Relaxed structures from a DFT study of Rh substituting for Al at the coincidence interface of RhAl(110) with O-terminated α-quartz SiO2(0001)

They can include metastable forms and reference structures, such as a clean host or a free molecule. Learned potentials proposed many of the starting structures, and made any amorphous part.

A slab (Al61O72Rh61Si30, net moment 1.9 μB), relaxed in r2SCAN with the first 38 atoms held:
224
Lattice="0 8.4245 0 -14.8926 0 0 0 0 36.87" pbc="T T F"
Si -5.125 2.963 15.341
Si -7.641 7.001 15.289
Si -2.621 7.114 15.312
Si -10.2 2.523 15.372
Si -0.187 2.791 15.373
Si -12.622 6.789 15.406
O -1.437 8.027 15.895
O -3.936 3.695 16.121
O -11.61 2.44 16.175
O -14.025 6.661 16.205
O -8.972 6.839 16.205
O -6.437 7.47 16.239
O -1.427 2.673 16.416
O -6.325 2.757 16.416
O -9.073 2.814 16.507
O -14.063 3.468 16.507
O -3.625 6.866 16.564
O -11.574 7.216 16.624
Al -0.347 7.653 17.193
Al -12.498 3.417 17.413
Al -9.851 7.687 17.483
Al -3.614 3.521 17.828
Al -6.742 3.625 17.899
Al -0.682 3.595 17.859
Al -6.664 7.776 17.946
Al -9.608 3.59 18.023
Al -3.731 7.873 18.018
Rh -2.101 1.332 18.122
Al -12.581 7.77 18.12
Rh -14.122 1.272 18.214
Rh -8.294 1.284 18.189
Rh -11.154 1.368 18.217
Rh -5.258 1.433 18.183
Rh -11.219 5.459 18.215
Rh -14.065 5.607 18.196
Rh -8.239 5.644 18.19
Rh -5.18 5.597 18.221
Rh -2.212 5.625 18.195
O -4.513 1.973 6.213
O -6.102 5.415 6.624
O -11.142 5.579 6.601
O -3.812 0.961 6.703
O -8.435 1.523 6.658
O -13.622 1.517 6.821
O -1.931 4.657 6.756
O -10.143 6.406 7.563
O -5.225 6.371 7.588
O -7.538 2.238 7.792
O -12.612 2.355 7.755
Si -8.527 1.005 8.188
Si -11.067 5.216 8.174
Si -6.098 5.157 8.219
Si -3.454 1.279 8.334
Si -2.021 4.247 8.298
Si -13.462 1.123 8.386
O -2.726 2.73 8.4
O -10.395 3.878 8.713
O -7.964 8.019 8.652
O -12.758 8.183 8.818
O -2.729 8.323 8.795
O -5.357 3.929 8.902
O -9.787 1.352 9.131
O -0.614 3.966 9.094
O -2.632 5.563 9.099
O -4.807 1.393 9.218
O -7.348 5.525 9.165
O -12.256 5.622 9.184
O -14.651 1.439 9.425
Si -10.307 2.717 9.819
Si -7.873 6.904 9.811
Si -2.856 7.018 9.79
Si -12.741 6.983 9.903
Si -5.318 2.727 9.971
Si -0.331 2.785 10.142
O -11.747 2.405 10.493
O -9.316 6.58 10.477
O -14.201 6.775 10.521
O -4.328 6.972 10.479
O -6.777 2.434 10.6
O -1.682 2.388 10.93
O -9.288 3.183 10.982
O -1.794 7.315 10.994
O -6.871 7.448 10.956
O -4.26 3.14 11.125
O -11.74 7.337 11.124
O -14.124 3.272 11.22
Si -5.408 7.311 11.631
Si -12.659 2.884 11.745
Si -7.847 2.995 11.677
Si -10.251 7.102 11.688
Si -0.351 7.154 11.685
Si -2.858 2.927 11.891
O -9.683 0.085 12.222
O -7.361 4.419 12.242
O -5.067 0.285 12.38
O -12.023 4.199 12.415
O -14.746 0.047 12.509
O -2.446 4.346 12.539
O -5.453 6.125 12.735
O -12.721 1.696 12.84
O -0.384 5.968 12.779
O -7.983 1.957 12.908
O -10.263 6.043 12.924
O -3.001 1.808 13.036
Si -8.835 0.704 13.444
Si -6.394 4.998 13.404
Si -13.699 0.65 13.588
Si -4.081 0.744 13.583
Si -11.128 4.848 13.581
Si -1.36 4.96 13.557
O -5.503 3.808 14.014
O -0.428 3.775 14.143
O -3.327 7.837 14.069
O -7.841 8.047 14.074
O -10.203 3.735 14.286
O -12.769 7.929 14.271
O -9.882 1.148 14.604
O -7.303 5.577 14.603
O -12.119 5.424 14.738
O -14.47 1.421 14.792
O -4.818 1.446 14.828
O -2.079 5.684 14.796
Al -0.718 1.443 20.142
Al -6.706 1.46 20.132
Al -3.685 1.471 20.08
Rh -2.2 3.542 20.118
Rh -14.126 3.568 20.134
Al -6.683 5.682 20.123
Al -3.691 5.668 20.149
Al -0.728 5.674 20.113
Al -9.66 1.449 20.17
Al -12.637 1.463 20.166
Rh -11.141 3.545 20.185
Rh -8.149 3.574 20.157
Rh -5.185 3.57 20.158
Al -12.632 5.651 20.189
Al -9.666 5.677 20.16
Rh -14.135 7.744 20.19
Rh -11.118 7.767 20.184
Rh -8.162 7.779 20.183
Rh -5.186 7.797 20.161
Rh -2.221 7.801 20.171
Al -12.636 3.562 22.226
Al -9.662 3.568 22.226
Al -6.661 3.572 22.226
Al -3.695 3.567 22.209
Al -0.712 3.566 22.196
Rh -2.207 5.668 22.248
Al -12.634 7.777 22.219
Al -9.638 7.781 22.245
Al -6.685 7.788 22.221
Al -3.689 7.792 22.214
Al -0.728 7.778 22.229
Rh -14.123 1.458 22.255
Rh -11.145 1.46 22.287
Rh -8.165 1.481 22.271
Rh -5.182 1.466 22.255
Rh -2.211 1.481 22.262
Rh -14.13 5.672 22.27
Rh -11.139 5.677 22.277
Rh -8.159 5.672 22.27
Rh -5.187 5.691 22.259
Al -0.717 1.469 24.346
Rh -14.12 3.575 24.333
Rh -8.168 3.576 24.346
Rh -5.186 3.58 24.34
Rh -2.205 3.584 24.34
Al -3.697 5.678 24.346
Rh -14.121 7.787 24.333
Rh -11.138 7.785 24.349
Rh -8.161 7.795 24.35
Rh -5.19 7.791 24.35
Rh -2.213 7.785 24.337
Al -12.64 1.468 24.372
Al -9.659 1.472 24.371
Al -6.667 1.474 24.356
Al -3.691 1.477 24.365
Rh -11.143 3.578 24.355
Al -12.633 5.679 24.354
Al -9.648 5.68 24.363
Al -6.681 5.682 24.355
Al -0.718 5.681 24.355
Rh -14.131 1.455 26.422
Rh -11.145 1.472 26.433
Rh -8.166 1.47 26.421
Rh -5.188 1.503 26.435
Rh -2.184 1.477 26.423
Rh -14.107 5.696 26.4
Rh -11.138 5.679 26.421
Rh -8.167 5.685 26.421
Rh -5.198 5.655 26.42
Rh -2.216 5.675 26.412
Al -12.639 3.574 26.479
Al -9.654 3.576 26.491
Al -6.706 3.577 26.47
Al -3.693 3.573 26.48
Al -0.691 3.564 26.465
Al -12.611 7.793 26.458
Al -9.657 7.788 26.486
Al -6.678 7.791 26.482
Al -3.72 7.796 26.45
Al -0.712 7.803 26.472
Rh -11.15 3.556 28.48
Rh -8.161 3.575 28.487
Rh -14.123 3.668 28.46
Rh -2.216 3.659 28.521
Rh -14.099 7.688 28.474
Rh -2.209 7.699 28.466
Rh -11.148 7.797 28.477
Rh -8.168 7.787 28.478
Rh -5.201 7.802 28.459
Al -3.578 1.4 28.555
Al -12.767 1.474 28.639
Al -9.656 1.467 28.63
Al -6.695 1.461 28.649
Rh -5.2 3.56 28.552
Al -12.594 5.667 28.644
Al -9.665 5.678 28.631
Al -6.686 5.691 28.65
Al -3.739 5.74 28.562
Al -0.702 5.668 28.603
Rh -0.672 1.5 28.839
Al -0.713 8.132 30.341
Al -3.681 3.572 30.367

A slab (Al60O72Rh62Si30, net moment 3.2 μB), relaxed in r2SCAN with the first 38 atoms held:
224
Lattice="0 8.4245 0 -14.8926 0 0 0 0 36.87" pbc="T T F"
Si -5.125 2.963 15.341
Si -7.641 7.001 15.289
Si -2.621 7.114 15.312
Si -10.2 2.523 15.372
Si -0.187 2.791 15.373
Si -12.622 6.789 15.406
O -1.437 8.027 15.895
O -3.936 3.695 16.121
O -11.61 2.44 16.175
O -14.025 6.661 16.205
O -8.972 6.839 16.205
O -6.437 7.47 16.239
O -1.427 2.673 16.416
O -6.325 2.757 16.416
O -9.073 2.814 16.507
O -14.063 3.468 16.507
O -3.625 6.866 16.564
O -11.574 7.216 16.624
Al -0.347 7.653 17.193
Al -12.498 3.417 17.413
Al -9.851 7.687 17.483
Al -3.614 3.521 17.828
Al -6.742 3.625 17.899
Al -0.682 3.595 17.859
Al -6.664 7.776 17.946
Al -9.608 3.59 18.023
Al -3.731 7.873 18.018
Rh -2.101 1.332 18.122
Al -12.581 7.77 18.12
Rh -14.122 1.272 18.214
Rh -8.294 1.284 18.189
Rh -11.154 1.368 18.217
Rh -5.258 1.433 18.183
Rh -11.219 5.459 18.215
Rh -14.065 5.607 18.196
Rh -8.239 5.644 18.19
Rh -5.18 5.597 18.221
Rh -2.212 5.625 18.195
O -2.748 1.038 6.499
O -8.44 1.5 6.645
O -6.135 5.41 6.628
O -11.154 5.582 6.606
O -4.101 1.056 6.681
O -13.623 1.514 6.815
O -1.944 4.701 6.778
O -10.155 6.411 7.567
O -5.234 6.356 7.576
O -12.614 2.353 7.749
O -7.538 2.225 7.77
Si -8.527 0.997 8.18
Si -3.429 1.28 8.244
Si -11.076 5.219 8.18
Si -6.109 5.15 8.224
Si -2.045 4.265 8.331
Si -13.467 1.124 8.382
O -2.779 2.787 8.406
O -10.401 3.882 8.716
O -7.963 8.016 8.658
O -12.765 8.185 8.82
O -2.747 8.322 8.807
O -5.371 3.911 8.883
O -9.789 1.352 9.118
O -0.624 3.974 9.096
O -2.641 5.586 9.11
O -4.756 1.388 9.219
O -7.347 5.526 9.182
O -12.265 5.624 9.189
O -14.658 1.446 9.415
Si -10.301 2.715 9.815
Si -7.879 6.906 9.822
Si -2.874 7.042 9.807
Si -12.751 6.986 9.907
Si -5.294 2.707 9.956
Si -0.334 2.789 10.14
O -11.739 2.402 10.496
O -9.327 6.581 10.476
O -14.214 6.783 10.521
O -4.344 6.966 10.496
O -6.758 2.419 10.594
O -1.681 2.394 10.929
O -9.271 3.175 10.969
O -1.808 7.323 11.014
O -6.887 7.451 10.974
O -4.261 3.161 11.122
O -11.75 7.338 11.129
O -14.118 3.273 11.211
Si -5.421 7.315 11.644
Si -12.656 2.884 11.743
Si -7.829 2.985 11.664
Si -10.259 7.104 11.69
Si -0.361 7.159 11.69
Si -2.863 2.931 11.886
O -9.689 0.086 12.223
O -7.355 4.411 12.238
O -5.078 0.289 12.392
O -12.023 4.199 12.416
O -14.749 0.049 12.514
O -2.446 4.347 12.542
O -12.723 1.697 12.84
O -0.383 5.97 12.782
O -5.463 6.131 12.751
O -7.978 1.951 12.9
O -10.268 6.045 12.926
O -3.006 1.811 13.03
Si -8.834 0.704 13.44
Si -6.4 4.995 13.406
Si -13.698 0.651 13.589
Si -4.081 0.746 13.585
Si -11.13 4.848 13.581
Si -1.36 4.96 13.558
O -5.506 3.807 14.017
O -0.426 3.776 14.144
O -3.324 7.839 14.069
O -7.843 8.046 14.074
O -10.203 3.737 14.289
O -12.768 7.931 14.273
O -9.878 1.15 14.602
O -7.311 5.573 14.606
O -12.121 5.423 14.739
O -14.468 1.421 14.796
O -4.811 1.446 14.835
O -2.077 5.683 14.8
Al -0.717 1.442 20.142
Al -6.706 1.459 20.133
Al -3.685 1.469 20.08
Rh -2.199 3.54 20.115
Rh -14.124 3.568 20.133
Al -6.684 5.681 20.123
Al -3.691 5.667 20.148
Al -0.727 5.672 20.113
Al -9.66 1.449 20.172
Al -12.637 1.462 20.168
Rh -11.14 3.545 20.187
Rh -8.149 3.574 20.158
Rh -5.186 3.568 20.156
Al -12.631 5.65 20.19
Al -9.665 5.677 20.161
Rh -14.134 7.743 20.19
Rh -11.118 7.768 20.185
Rh -8.162 7.779 20.185
Rh -5.187 7.796 20.158
Rh -2.219 7.799 20.167
Al -12.637 3.561 22.228
Al -9.66 3.568 22.229
Al -6.661 3.571 22.226
Al -3.694 3.564 22.203
Al -0.71 3.564 22.194
Rh -2.206 5.665 22.242
Al -12.633 7.777 22.221
Al -9.637 7.781 22.248
Al -6.683 7.787 22.222
Al -3.688 7.791 22.209
Al -0.728 7.778 22.228
Rh -14.122 1.458 22.257
Rh -11.144 1.461 22.29
Rh -8.164 1.481 22.275
Rh -5.182 1.465 22.253
Rh -2.209 1.479 22.256
Rh -14.128 5.672 22.269
Rh -11.139 5.677 22.279
Rh -8.158 5.672 22.273
Rh -5.187 5.689 22.255
Rh -14.123 3.574 24.334
Rh -5.183 3.577 24.331
Rh -2.206 3.577 24.326
Al -3.695 5.68 24.342
Rh -14.12 7.789 24.332
Rh -5.187 7.79 24.34
Rh -2.215 7.787 24.325
Al -12.643 1.469 24.376
Al -9.657 1.472 24.376
Al -6.658 1.473 24.364
Al -3.688 1.472 24.367
Al -0.726 1.468 24.357
Rh -11.142 3.579 24.355
Rh -8.164 3.576 24.352
Al -12.634 5.68 24.355
Al -9.646 5.68 24.367
Al -6.674 5.683 24.358
Al -0.721 5.681 24.354
Rh -11.138 7.785 24.353
Rh -8.16 7.795 24.355
Rh -14.138 1.456 26.428
Rh -11.145 1.473 26.435
Rh -8.159 1.47 26.425
Rh -5.177 1.491 26.442
Rh -2.203 1.46 26.438
Rh -14.104 5.698 26.397
Rh -11.138 5.68 26.425
Rh -8.166 5.688 26.427
Rh -5.193 5.667 26.404
Rh -2.209 5.687 26.383
Al -12.639 3.574 26.474
Al -9.655 3.576 26.491
Al -6.685 3.579 26.464
Al -3.688 3.577 26.461
Al -0.713 3.562 26.46
Al -12.617 7.795 26.462
Al -9.654 7.791 26.491
Al -6.667 7.79 26.479
Al -3.717 7.788 26.457
Al -0.718 7.804 26.467
Rh -14.117 3.66 28.44
Rh -11.154 3.559 28.481
Rh -8.156 3.574 28.473
Rh -5.182 3.617 28.502
Rh -2.224 3.709 28.461
Rh -14.114 7.703 28.475
Rh -2.209 7.659 28.464
Rh -11.15 7.802 28.481
Rh -8.154 7.793 28.48
Rh -5.192 7.776 28.462
Al -12.782 1.473 28.644
Al -9.649 1.468 28.616
Al -6.64 1.477 28.63
Al -12.607 5.674 28.639
Al -9.664 5.684 28.622
Al -6.659 5.681 28.624
Al -0.708 5.655 28.583
Al -3.551 1.362 28.699
Al -3.735 5.694 28.708
Rh -0.715 1.523 28.85
Al -0.736 8.144 30.334
Rh -3.682 2.961 30.439

A slab (Al60O72Rh62Si30, net moment 3.1 μB), relaxed in r2SCAN with the first 38 atoms held:
224
Lattice="0 8.4245 0 -14.8926 0 0 0 0 36.87" pbc="T T F"
Si -5.125 2.963 15.341
Si -7.641 7.001 15.289
Si -2.621 7.114 15.312
Si -10.2 2.523 15.372
Si -0.187 2.791 15.373
Si -12.622 6.789 15.406
O -1.437 8.027 15.895
O -3.936 3.695 16.121
O -11.61 2.44 16.175
O -14.025 6.661 16.205
O -8.972 6.839 16.205
O -6.437 7.47 16.239
O -1.427 2.673 16.416
O -6.325 2.757 16.416
O -9.073 2.814 16.507
O -14.063 3.468 16.507
O -3.625 6.866 16.564
O -11.574 7.216 16.624
Al -0.347 7.653 17.193
Al -12.498 3.417 17.413
Al -9.851 7.687 17.483
Al -3.614 3.521 17.828
Al -6.742 3.625 17.899
Al -0.682 3.595 17.859
Al -6.664 7.776 17.946
Al -9.608 3.59 18.023
Al -3.731 7.873 18.018
Rh -2.101 1.332 18.122
Al -12.581 7.77 18.12
Rh -14.122 1.272 18.214
Rh -8.294 1.284 18.189
Rh -11.154 1.368 18.217
Rh -5.258 1.433 18.183
Rh -11.219 5.459 18.215
Rh -14.065 5.607 18.196
Rh -8.239 5.644 18.19
Rh -5.18 5.597 18.221
Rh -2.212 5.625 18.195
O -2.747 1.035 6.499
O -8.44 1.5 6.645
O -6.136 5.409 6.628
O -11.152 5.583 6.607
O -4.1 1.056 6.682
O -13.623 1.514 6.816
O -1.944 4.704 6.779
O -10.154 6.411 7.568
O -5.234 6.355 7.575
O -12.613 2.354 7.75
O -7.538 2.225 7.769
Si -8.527 0.997 8.18
Si -3.429 1.28 8.245
Si -11.075 5.22 8.181
Si -6.11 5.15 8.224
Si -2.045 4.264 8.332
Si -13.467 1.124 8.382
O -2.779 2.787 8.406
O -10.401 3.882 8.716
O -7.963 8.017 8.658
O -12.765 8.185 8.82
O -2.747 8.322 8.808
O -5.372 3.91 8.884
O -9.789 1.352 9.119
O -0.624 3.974 9.096
O -2.642 5.586 9.11
O -4.756 1.388 9.219
O -7.346 5.527 9.182
O -12.265 5.624 9.189
O -14.658 1.446 9.415
Si -10.301 2.715 9.815
Si -7.879 6.906 9.822
Si -2.874 7.042 9.808
Si -12.751 6.986 9.907
Si -5.294 2.707 9.956
Si -0.334 2.789 10.14
O -11.739 2.402 10.496
O -9.327 6.581 10.476
O -14.214 6.783 10.521
O -4.344 6.966 10.496
O -6.757 2.419 10.594
O -1.681 2.394 10.93
O -9.271 3.175 10.969
O -1.808 7.322 11.014
O -6.887 7.451 10.975
O -4.261 3.161 11.122
O -11.75 7.338 11.129
O -14.118 3.273 11.211
Si -5.421 7.315 11.645
Si -12.656 2.884 11.743
Si -7.829 2.985 11.664
Si -10.259 7.104 11.69
Si -0.361 7.159 11.691
Si -2.863 2.932 11.886
O -9.689 0.086 12.223
O -7.355 4.411 12.238
O -5.077 0.289 12.392
O -12.023 4.199 12.416
O -14.749 0.049 12.514
O -2.445 4.347 12.542
O -12.723 1.697 12.84
O -0.383 5.97 12.783
O -5.463 6.132 12.752
O -7.978 1.952 12.901
O -10.267 6.045 12.926
O -3.006 1.811 13.031
Si -8.834 0.704 13.44
Si -6.4 4.995 13.406
Si -13.698 0.651 13.589
Si -4.081 0.746 13.585
Si -11.129 4.848 13.581
Si -1.36 4.96 13.558
O -5.506 3.806 14.016
O -0.426 3.776 14.144
O -3.324 7.839 14.069
O -7.843 8.046 14.074
O -10.203 3.737 14.289
O -12.767 7.931 14.273
O -9.878 1.15 14.602
O -7.311 5.573 14.606
O -12.121 5.423 14.739
O -14.468 1.421 14.797
O -4.811 1.446 14.836
O -2.077 5.683 14.8
Al -0.718 1.442 20.142
Al -6.706 1.46 20.132
Al -3.685 1.471 20.08
Rh -2.199 3.541 20.117
Rh -14.126 3.568 20.134
Al -6.683 5.682 20.123
Al -3.691 5.667 20.149
Al -0.728 5.673 20.113
Al -9.66 1.45 20.17
Al -12.637 1.462 20.166
Rh -11.142 3.545 20.185
Rh -8.149 3.575 20.158
Rh -5.184 3.57 20.157
Al -12.632 5.65 20.19
Al -9.666 5.677 20.16
Rh -14.135 7.743 20.19
Rh -11.118 7.768 20.184
Rh -8.162 7.78 20.183
Rh -5.186 7.797 20.161
Rh -2.221 7.8 20.171
Al -12.636 3.562 22.226
Al -9.663 3.569 22.226
Al -6.659 3.573 22.226
Al -3.695 3.566 22.208
Al -0.712 3.565 22.196
Rh -2.207 5.666 22.248
Al -12.634 7.776 22.219
Al -9.638 7.781 22.243
Al -6.684 7.789 22.22
Al -3.688 7.791 22.214
Al -0.728 7.777 22.226
Rh -14.123 1.457 22.255
Rh -11.144 1.461 22.287
Rh -8.165 1.483 22.272
Rh -5.181 1.467 22.255
Rh -2.211 1.48 22.261
Rh -14.129 5.671 22.272
Rh -11.14 5.677 22.278
Rh -8.159 5.672 22.27
Rh -5.186 5.691 22.26
Rh -14.121 3.57 24.334
Rh -8.168 3.578 24.346
Rh -5.185 3.582 24.342
Rh -2.204 3.58 24.338
Rh -14.124 7.788 24.332
Rh -11.138 7.788 24.347
Rh -8.161 7.797 24.348
Rh -5.189 7.793 24.347
Rh -2.209 7.787 24.335
Al -12.642 1.47 24.374
Al -9.659 1.474 24.371
Al -6.666 1.476 24.356
Al -3.689 1.478 24.367
Al -0.718 1.469 24.35
Rh -11.144 3.58 24.357
Al -12.637 5.678 24.359
Al -9.649 5.681 24.363
Al -6.679 5.684 24.354
Al -3.693 5.678 24.35
Al -0.718 5.678 24.357
Rh -14.134 1.461 26.429
Rh -11.146 1.478 26.433
Rh -8.165 1.474 26.421
Rh -5.188 1.509 26.436
Rh -2.185 1.486 26.431
Rh -14.111 5.695 26.403
Rh -11.136 5.68 26.421
Rh -8.166 5.688 26.421
Rh -5.198 5.656 26.419
Rh -2.209 5.676 26.412
Al -12.607 7.792 26.438
Al -3.721 7.797 26.434
Al -12.645 3.578 26.485
Al -9.654 3.579 26.492
Al -6.705 3.58 26.471
Al -3.686 3.579 26.483
Al -0.695 3.574 26.465
Al -9.653 7.793 26.484
Al -6.679 7.795 26.478
Al -0.714 7.797 26.474
Rh -5.199 7.802 28.445
Rh -11.154 3.564 28.482
Rh -8.16 3.58 28.489
Rh -14.154 3.662 28.466
Rh -2.198 3.652 28.533
Al -3.718 5.742 28.54
Rh -14.065 7.719 28.453
Rh -2.241 7.722 28.45
Rh -11.147 7.797 28.462
Rh -8.165 7.794 28.479
Al -3.587 1.411 28.561
Al -12.761 1.49 28.641
Al -9.657 1.47 28.624
Al -6.688 1.468 28.645
Rh -5.193 3.57 28.552
Al -12.617 5.667 28.621
Al -9.664 5.686 28.629
Al -6.685 5.695 28.644
Al -0.699 5.719 28.762
Rh -0.661 1.46 28.885
Al -3.682 3.588 30.372
Rh -0.721 7.975 30.479

A slab (Al60O72Rh62Si30, net moment 1.9 μB), relaxed in r2SCAN with the first 38 atoms held:
224
Lattice="0 8.4245 0 -14.8926 0 0 0 0 36.87" pbc="T T F"
Si -5.125 2.963 15.341
Si -7.641 7.001 15.289
Si -2.621 7.114 15.312
Si -10.2 2.523 15.372
Si -0.187 2.791 15.373
Si -12.622 6.789 15.406
O -1.437 8.027 15.895
O -3.936 3.695 16.121
O -11.61 2.44 16.175
O -14.025 6.661 16.205
O -8.972 6.839 16.205
O -6.437 7.47 16.239
O -1.427 2.673 16.416
O -6.325 2.757 16.416
O -9.073 2.814 16.507
O -14.063 3.468 16.507
O -3.625 6.866 16.564
O -11.574 7.216 16.624
Al -0.347 7.653 17.193
Al -12.498 3.417 17.413
Al -9.851 7.687 17.483
Al -3.614 3.521 17.828
Al -6.742 3.625 17.899
Al -0.682 3.595 17.859
Al -6.664 7.776 17.946
Al -9.608 3.59 18.023
Al -3.731 7.873 18.018
Rh -2.101 1.332 18.122
Al -12.581 7.77 18.12
Rh -14.122 1.272 18.214
Rh -8.294 1.284 18.189
Rh -11.154 1.368 18.217
Rh -5.258 1.433 18.183
Rh -11.219 5.459 18.215
Rh -14.065 5.607 18.196
Rh -8.239 5.644 18.19
Rh -5.18 5.597 18.221
Rh -2.212 5.625 18.195
O -2.749 1.039 6.499
O -8.438 1.499 6.645
O -6.132 5.411 6.629
O -11.154 5.581 6.606
O -4.102 1.057 6.681
O -13.623 1.514 6.815
O -1.945 4.701 6.778
O -10.154 6.41 7.566
O -5.231 6.356 7.579
O -12.613 2.354 7.749
O -7.537 2.225 7.769
Si -8.527 0.998 8.18
Si -3.429 1.279 8.244
Si -11.076 5.22 8.179
Si -6.108 5.151 8.225
Si -2.045 4.264 8.331
Si -13.467 1.125 8.382
O -2.78 2.787 8.407
O -10.401 3.882 8.716
O -7.963 8.016 8.658
O -12.764 8.186 8.821
O -2.747 8.322 8.807
O -5.371 3.91 8.884
O -9.789 1.352 9.118
O -0.625 3.974 9.095
O -2.642 5.586 9.11
O -4.756 1.388 9.219
O -7.346 5.526 9.182
O -12.265 5.625 9.189
O -14.658 1.446 9.415
Si -10.301 2.715 9.815
Si -7.879 6.906 9.822
Si -2.875 7.042 9.807
Si -12.751 6.987 9.907
Si -5.294 2.706 9.957
Si -0.334 2.79 10.14
O -11.738 2.402 10.496
O -9.327 6.581 10.476
O -14.214 6.783 10.521
O -4.344 6.966 10.496
O -6.758 2.419 10.594
O -1.681 2.394 10.93
O -9.271 3.175 10.968
O -1.808 7.322 11.014
O -6.887 7.451 10.974
O -4.261 3.16 11.122
O -11.75 7.338 11.13
O -14.118 3.274 11.21
Si -5.421 7.315 11.645
Si -12.656 2.884 11.743
Si -7.829 2.985 11.664
Si -10.259 7.103 11.69
Si -0.361 7.159 11.69
Si -2.863 2.931 11.886
O -9.689 0.086 12.223
O -7.355 4.411 12.237
O -5.078 0.289 12.392
O -12.022 4.199 12.415
O -14.749 0.049 12.515
O -2.446 4.347 12.543
O -12.724 1.697 12.839
O -0.384 5.97 12.782
O -5.463 6.131 12.751
O -7.978 1.952 12.9
O -10.267 6.045 12.926
O -3.006 1.81 13.031
Si -8.834 0.705 13.44
Si -6.4 4.995 13.406
Si -13.698 0.651 13.589
Si -4.081 0.746 13.585
Si -11.129 4.848 13.581
Si -1.36 4.96 13.558
O -5.506 3.806 14.017
O -0.426 3.775 14.144
O -3.325 7.839 14.069
O -7.843 8.046 14.074
O -10.203 3.737 14.289
O -12.767 7.931 14.273
O -9.878 1.15 14.602
O -7.311 5.573 14.606
O -12.121 5.423 14.739
O -14.468 1.421 14.796
O -4.811 1.446 14.836
O -2.077 5.683 14.8
Al -0.716 1.443 20.141
Al -6.708 1.459 20.131
Al -3.684 1.47 20.078
Rh -2.198 3.543 20.115
Rh -14.124 3.569 20.133
Al -6.685 5.681 20.124
Al -3.691 5.668 20.149
Al -0.726 5.673 20.114
Al -9.66 1.449 20.171
Al -12.637 1.462 20.167
Rh -11.14 3.546 20.186
Rh -8.15 3.574 20.157
Rh -5.185 3.57 20.154
Al -12.632 5.651 20.192
Al -9.664 5.677 20.164
Rh -14.134 7.743 20.191
Rh -11.118 7.767 20.185
Rh -8.164 7.778 20.184
Rh -5.187 7.796 20.157
Rh -2.218 7.8 20.167
Rh -5.181 1.465 22.244
Al -12.636 3.562 22.227
Al -9.661 3.568 22.228
Al -6.662 3.572 22.224
Al -3.694 3.566 22.204
Al -0.71 3.567 22.195
Rh -2.205 5.668 22.244
Al -12.633 7.775 22.222
Al -9.637 7.778 22.249
Al -6.685 7.786 22.22
Al -3.687 7.791 22.208
Al -0.727 7.777 22.229
Rh -14.121 1.457 22.255
Rh -11.144 1.46 22.288
Rh -8.166 1.48 22.272
Rh -2.209 1.481 22.253
Rh -14.131 5.672 22.276
Rh -11.139 5.676 22.282
Rh -8.157 5.671 22.277
Rh -5.187 5.69 22.252
Al -6.664 1.47 24.35
Al -0.721 1.468 24.348
Rh -14.118 3.571 24.332
Rh -5.186 3.578 24.322
Rh -2.204 3.581 24.326
Al -3.695 5.678 24.343
Rh -14.12 7.789 24.334
Rh -5.188 7.79 24.33
Rh -2.213 7.79 24.326
Al -12.637 1.466 24.373
Al -9.661 1.469 24.375
Al -3.69 1.475 24.36
Rh -11.142 3.578 24.357
Rh -8.167 3.572 24.35
Al -12.638 5.679 24.361
Al -9.64 5.678 24.374
Al -6.669 5.682 24.368
Al -0.729 5.682 24.372
Rh -11.137 7.783 24.353
Rh -8.161 7.794 24.354
Rh -14.127 1.454 26.423
Rh -11.146 1.469 26.44
Rh -8.166 1.465 26.422
Rh -5.194 1.486 26.399
Rh -2.184 1.472 26.417
Al -0.697 3.571 26.449
Rh -14.112 5.697 26.406
Rh -11.137 5.678 26.425
Rh -8.158 5.683 26.438
Rh -5.177 5.663 26.417
Rh -2.233 5.686 26.42
Al -3.722 7.783 26.448
Al -12.64 3.574 26.481
Al -9.653 3.573 26.492
Al -6.691 3.578 26.455
Al -3.693 3.59 26.467
Al -12.615 7.79 26.462
Al -9.651 7.786 26.494
Al -6.664 7.786 26.48
Al -0.717 7.803 26.473
Rh -2.221 7.778 28.445
Rh -5.205 3.44 28.477
Rh -11.15 3.547 28.485
Rh -8.157 3.586 28.479
Rh -2.195 3.569 28.451
Rh -14.119 3.699 28.454
Rh -14.099 7.654 28.486
Rh -11.148 7.797 28.483
Rh -8.152 7.76 28.484
Rh -5.189 7.916 28.455
Al -12.794 1.469 28.641
Al -9.64 1.461 28.621
Al -6.718 1.459 28.641
Al -3.584 1.454 28.601
Al -12.587 5.666 28.644
Al -9.663 5.674 28.622
Al -6.511 5.679 28.637
Al -0.83 5.666 28.604
Rh -0.639 1.502 28.813
Rh -3.784 5.72 28.816
Al -3.683 3.929 30.325
Al -0.741 8.136 30.326
